Relaxed crystal structures

Co2(SeO3)F2 (Pnma), relaxed in r2SCAN+U:
{"group": "Pnma", "cell": {"a": 7.299, "b": 10, "c": 5.337}, "sites": [["Co", "8d", 0.0927, 0.0651, 0.2469], ["Se", "4c", 0.3162, 0.25, 0.6476], ["O", "4c", 0.164, 0.25, 0.3964], ["O", "8d", 0.0423, 0.6204, 0.0742], ["F", "8d", 0.1584, 0.5456, 0.5739]]}

Li4Co3Sn3Nb2O16 (Cm), relaxed in r2SCAN+U:
{"group": "Cm", "cell": {"a": 10.573, "b": 6.079, "c": 9.772, "beta": 90.25}, "sites": [["Li", "2a", 0, 0, 0], ["Li", "2a", 0.0071, 0, 0.4883], ["Li", "2a", 0.3227, 0, 0.4059], ["Li", "2a", 0.6658, 0, 0.9101], ["Co", "2a", 0.1687, 0, 0.7162], ["Co", "4b", 0.0785, 0.2559, 0.2153], ["Sn", "2a", 0.8247, 0, 0.2193], ["Sn", "4b", 0.4134, 0.2475, 0.7178], ["Nb", "2a", 0.3197, 0, 0.0005], ["Nb", "2a", 0.6463, 0, 0.4815], ["O", "2a", 0.1655, 0, 0.0879], ["O", "2a", 0.3347, 0, 0.6057], ["O", "2a", 0.4838, 0, 0.8441], ["O", "2a", 0.5099, 0, 0.3603], ["O", "2a", 0.6632, 0, 0.1118], ["O", "2a", 0.837, 0, 0.5995], ["O", "2a", 0.9948, 0, 0.3062], ["O", "2a", 0.9997, 0, 0.8157], ["O", "4b", 0.0805, 0.2551, 0.5963], ["O", "4b", 0.238, 0.2831, 0.3567], ["O", "4b", 0.2628, 0.2213, 0.8503], ["O", "4b", 0.406, 0.2474, 0.0916]]}

Li4Co3Sn3Sb2O16 (Cm), relaxed in r2SCAN+U:
{"group": "Cm", "cell": {"a": 10.64, "b": 6.082, "c": 9.658, "beta": 89.11}, "sites": [["Li", "2a", 0, 0, 0], ["Li", "2a", 0.0852, 0, 0.458], ["Li", "2a", 0.3378, 0, 0.3993], ["Li", "2a", 0.6632, 0, 0.9143], ["Co", "2a", 0.162, 0, 0.7236], ["Co", "4b", 0.0747, 0.2593, 0.2132], ["Sn", "2a", 0.8222, 0, 0.2206], ["Sn", "4b", 0.4059, 0.2483, 0.7116], ["Sb", "2a", 0.3194, 0, 0.9958], ["Sb", "2a", 0.6517, 0, 0.4874], ["O", "2a", 0.1585, 0, 0.0917], ["O", "2a", 0.3277, 0, 0.6032], ["O", "2a", 0.4726, 0, 0.8468], ["O", "2a", 0.5121, 0, 0.3576], ["O", "2a", 0.6654, 0, 0.1115], ["O", "2a", 0.812, 0, 0.6082], ["O", "2a", 0.9894, 0, 0.3056], ["O", "2a", 0.9878, 0, 0.8111], ["O", "4b", 0.0754, 0.2511, 0.5991], ["O", "4b", 0.2343, 0.276, 0.3632], ["O", "4b", 0.2558, 0.2224, 0.8515], ["O", "4b", 0.4036, 0.2455, 0.0935]]}

Mg4Co3Al2Sn3O16 (Cm), relaxed in r2SCAN+U:
{"group": "Cm", "cell": {"a": 10.732, "b": 5.939, "c": 9.829, "beta": 87.8}, "sites": [["Mg", "2a", 0, 0, 0.008], ["Mg", "2a", 0.0339, 0, 0.4813], ["Mg", "2a", 0.3312, 0, 0.3979], ["Mg", "2a", 0.6795, 0, 0.9046], ["Co", "2a", 0.1843, 0, 0.7186], ["Co", "4b", 0.0741, 0.2609, 0.2123], ["Sn", "2a", 0.8158, 0, 0.2199], ["Sn", "4b", 0.4292, 0.2447, 0.7177], ["Al", "2a", 0.3169, 0, 1.0043], ["Al", "2a", 0.6409, 0, 0.4709], ["O", "2a", 0.162, 0, 0.087], ["O", "2a", 0.3459, 0, 0.6042], ["O", "2a", 0.5032, 0, 0.8401], ["O", "2a", 0.5101, 0, 0.3556], ["O", "2a", 0.6643, 0, 0.1043], ["O", "2a", 0.8693, 0, 0.5984], ["O", "2a", 0.9842, 0, 0.3019], ["O", "2a", 1.0158, 0, 0.8176], ["O", "4b", 0.0912, 0.2601, 0.5907], ["O", "4b", 0.2315, 0.2781, 0.3599], ["O", "4b", 0.2767, 0.2231, 0.8518], ["O", "4b", 0.4003, 0.246, 0.0912]]}
